Relaxed surfaces of Sc4Ru7As6 (Im-3m)

Miller indices refer to the conventional cell with roughly a = 8.2 Å. A slab's termination, or an adsorbate's site, needn't be the most stable one. Unless it was free, the lattice is the bulk crystal's, which may come from another functional.

A (111) slab (30 As, 35 Ru and 20 Sc atoms), relaxed in r2SCAN with the first 31 atoms held:
85
Lattice="11.4555 0 0 5.7278 9.9208 0 0 0 25.7132" pbc="T T F"
Sc 0 0 10.958
Ru 2.864 0 10.958
Sc 5.728 0 10.958
Ru 8.592 0 10.958
Ru 1.432 2.48 10.958
Ru 10.024 2.48 10.958
Sc 2.864 4.96 10.958
Sc 8.592 4.96 10.958
Ru 4.296 7.441 10.958
Ru 7.16 7.441 10.958
As 3.94 2.275 11.248
As 7.516 2.275 11.248
As 5.728 5.371 11.248
Ru 11.456 6.614 12.127
As 1.788 1.032 13.005
As 9.668 1.032 13.005
As 5.728 7.856 13.005
Ru 4.296 0.827 13.296
Ru 7.16 0.827 13.296
Ru 2.864 3.307 13.296
Sc 5.728 3.307 13.296
Ru 8.592 3.307 13.296
Sc 11.456 3.307 13.296
Ru 4.296 5.787 13.296
Ru 7.16 5.787 13.296
Sc 8.592 8.267 13.296
Sc 14.319 8.267 13.296
As 9.668 5.582 13.586
As 13.243 5.582 13.586
As 11.456 8.678 13.586
Ru 0 0 14.465
Ru 0 0 7.791
As 5.728 1.121 8.19
As 3.835 4.4 8.19
As 7.621 4.4 8.19
Sc 3.037 1.753 8.776
Sc 8.418 1.753 8.776
As 11.456 2.101 8.83
Ru 9.997 4.192 8.75
Ru 12.914 4.192 8.75
Sc 5.728 6.414 8.776
Ru 8.629 6.562 8.75
Sc 11.456 6.614 8.806
Ru 14.282 6.562 8.75
As 7.547 8.87 8.83
As 15.364 8.87 8.83
Ru 10.087 9.088 8.75
Ru 12.824 9.088 8.75
Ru 5.728 3.307 9.761
As 11.456 4.536 10.7
As 9.656 7.653 10.7
As 13.255 7.653 10.7
As 5.728 1.273 15.328
As 3.966 4.324 15.328
As 7.489 4.324 15.328
Sc 2.941 1.698 15.703
Sc 8.515 1.698 15.703
Ru 10.029 4.147 15.656
Ru 12.882 4.147 15.656
Sc 5.728 6.525 15.703
Ru 8.606 6.612 15.656
Ru 14.305 6.612 15.656
Ru 10.032 9.083 15.656
Ru 12.879 9.083 15.656
Sc 11.456 6.614 15.833
As 11.456 2.081 15.875
As 7.53 8.881 15.875
As 15.381 8.881 15.875
Ru 5.728 3.307 16.793
Sc 0 0 17.735
Ru 2.808 0.036 17.819
Ru 8.648 0.036 17.819
Sc 5.728 0.137 17.829
Ru 1.435 2.414 17.819
Ru 10.02 2.414 17.819
As 11.456 4.519 17.84
Sc 2.982 4.892 17.829
Sc 8.473 4.892 17.829
Ru 4.355 7.471 17.819
Ru 7.101 7.471 17.819
As 9.641 7.661 17.84
As 13.27 7.661 17.84
As 3.825 2.208 18.412
As 7.631 2.208 18.412
As 5.728 5.504 18.412

A (211) slab (24 As, 28 Ru and 16 Sc atoms), relaxed in r2SCAN:
68
Lattice="7.015 0 0 0 11.4555 0 0 0 28.1277" pbc="T T F"
Sc 3.584 3.046 7.767
As 3.75 5.787 7.774
As 6.176 1.887 7.958
As 6.142 9.52 8.057
Ru 5.86 4.296 8.453
Ru 5.85 7.121 8.486
Ru 1.085 2.879 9.104
Sc 0.856 11.415 9.143
Ru 4.86 0.021 9.229
Sc 1.169 5.746 9.16
Ru 1.077 8.579 9.191
Ru 3.494 4.298 9.949
Ru 3.493 7.145 9.931
As 3.215 9.701 9.987
As 3.163 1.68 10.091
As 5.555 5.711 10.404
Sc 5.764 2.761 10.7
Sc 5.817 8.632 10.714
As 6.122 11.447 11.243
As 1.444 3.922 11.382
As 1.469 7.521 11.395
Ru 1.154 1.425 11.569
Ru 1.18 10.03 11.563
Ru 3.501 2.87 12.39
Ru 0.009 5.729 12.431
Sc 3.499 5.767 12.398
Ru 3.508 8.605 12.388
Sc 3.481 11.429 12.379
Ru 5.836 1.439 13.253
Ru 5.84 10.018 13.255
As 5.554 3.942 13.43
As 5.561 7.515 13.447
As 0.88 -0.001 13.651
Sc 1.158 2.864 14.069
Sc 1.18 8.591 14.058
As 1.458 5.727 14.476
As 3.792 1.787 14.681
As 3.8 9.67 14.698
Ru 3.513 4.29 14.873
Ru 3.517 7.167 14.875
Ru 2.329 0.001 15.696
Sc 5.854 0.039 15.73
Ru 5.845 2.877 15.74
Sc 5.872 5.702 15.749
Ru 5.853 8.597 15.738
Ru 1.158 4.303 16.565
Ru 1.184 7.153 16.558
As 0.869 1.793 16.733
As 0.895 9.649 16.746
As 3.231 5.719 16.885
Sc 3.537 2.904 17.414
Sc 3.59 8.489 17.428
As 3.798 11.439 17.723
As 6.191 7.408 18.037
As 6.138 3.973 18.141
Ru 5.86 1.417 18.197
Ru 5.859 10.026 18.179
Ru 1.261 2.852 18.937
Ru 4.493 5.749 18.899
Sc 1.169 0.018 18.967
Sc 1.483 5.687 18.985
Ru 1.253 8.607 19.024
Ru 3.503 1.393 19.642
Ru 3.493 10.024 19.675
As 3.211 3.792 20.071
As 3.178 7.615 20.17
As 5.604 0.059 20.353
Sc 5.77 8.774 20.361

A (110) slab (12 As, 14 Ru and 8 Sc atoms), relaxed in r2SCAN with the first 15 atoms held:
34
Lattice="7.015 0 0 -2.3383 6.6138 0 0 0 24.9236" pbc="T T F"
Ru 3.508 0 10.314
Sc 1.169 1.653 10.314
Ru -1.169 3.307 10.314
Sc 3.508 4.96 10.314
As 5.555 1.032 11.39
As -0.879 5.582 11.39
Ru 3.508 2.48 11.746
Ru 1.169 4.134 11.746
Ru 0 0 13.178
Sc 3.508 0 13.178
As 1.46 2.064 13.178
Sc -1.169 3.307 13.178
As 3.217 4.549 13.178
Ru 3.508 2.48 14.61
Ru 1.169 4.134 14.61
As 0.933 1.319 7.457
As 3.744 5.294 7.457
Sc 3.508 0 7.683
Sc -1.169 3.307 7.683
Ru 2.338 3.307 7.792
Ru 5.863 0.814 8.817
Ru -1.187 5.799 8.817
As 3.823 2.257 9.267
As 0.854 4.357 9.267
As 5.554 1.033 14.904
As -0.878 5.581 14.904
Ru 3.508 0 16.069
Sc 1.242 1.756 16.084
Ru -1.169 3.307 16.069
Sc 3.435 4.858 16.084
Ru 5.986 0.728 17.193
As 3.83 2.252 17.209
As 0.847 4.362 17.209
Ru -1.309 5.886 17.193

A (321) slab (30 As, 35 Ru and 20 Sc atoms), relaxed in r2SCAN with the first 37 atoms held:
85
Lattice="7.015 0 0 -2.3383 17.4986 0 0 0 26.9445" pbc="T T F"
Ru 1.169 12.811 11.239
Ru -1.169 17.186 11.239
As 3.217 8.048 11.373
As 1.46 2.189 11.511
Sc 5.846 6.874 11.78
Sc 1.169 15.624 11.78
As 3.217 11.56 12.049
As 1.46 5.7 12.186
Ru 3.508 0.937 12.321
Ru 3.508 14.061 12.321
As -0.879 9.609 12.725
Ru 0 3.75 12.862
Sc 3.508 3.75 12.862
Ru 1.169 8.124 12.862
Sc -1.169 12.499 12.862
Ru 3.508 16.874 12.862
As -1.46 15.389 13
Ru 3.508 6.562 13.403
Ru 1.169 10.937 13.403
As 5.555 1.799 13.538
As 1.46 13.438 13.676
Sc 1.169 0.625 13.945
Sc 3.508 9.374 13.945
As 5.555 5.31 14.214
As 1.46 16.95 14.351
Ru 5.846 7.812 14.486
Ru 3.508 12.187 14.486
As 1.46 3.36 14.889
Ru 3.508 1.875 15.027
Sc 1.169 6.249 15.027
Ru -1.169 10.624 15.027
Ru 0 14.999 15.027
Sc 3.508 14.999 15.027
As 0.879 9.139 15.165
Ru 5.846 0.312 15.568
Ru 3.508 4.687 15.568
As -1.46 13.048 15.703
As 6.184 0.763 7.761
Sc 3.629 1.967 7.789
As 3.757 4.68 8.312
Ru 5.882 3.078 8.679
Sc -1.231 16.416 8.726
Ru 2.405 16.4 8.806
Ru 1.087 1.607 9.072
As 0.947 14.443 9.209
Ru 5.836 5.874 9.264
As -0.889 8.299 9.349
Sc 1.164 4.436 9.648
Sc 3.484 13.227 9.843
As 3.186 0.31 9.9
As -0.908 11.952 10.051
Ru 3.496 2.828 10.159
Ru 1.077 7.173 10.259
Sc 5.788 1.18 10.636
As 3.826 15.848 10.586
Ru 3.491 5.6 10.707
Ru -1.138 14.37 10.663
Sc 0.952 9.927 10.751
As 5.558 4.109 10.869
Ru 4.785 9.994 10.86
As 3.771 7.194 15.995
Sc 1.218 11.789 16.148
Sc 5.853 3.131 16.189
As -1.458 16.568 16.307
As 3.823 10.61 16.526
Ru 1.191 1.541 16.629
Ru 5.912 5.981 16.566
Ru 1.182 4.445 17.037
As 1.458 14.632 16.967
Sc -0.952 8.733 17.127
Ru 2.15 8.82 17.122
Sc 3.599 0.167 17.225
Ru 3.484 13.14 17.167
As 3.183 2.945 17.42
Ru -1.127 11.576 17.735
As 0.839 6.701 17.844
Ru 3.494 15.953 17.759
As 6.185 0.987 18.076
Sc -1.244 14.368 18.191
Ru -1.047 16.979 18.595
As 0.802 10.418 18.682
Ru 1.11 12.892 18.653
Sc 3.373 11.479 19.061
Ru 1.09 15.601 19.068
As 3.271 14.176 19.597
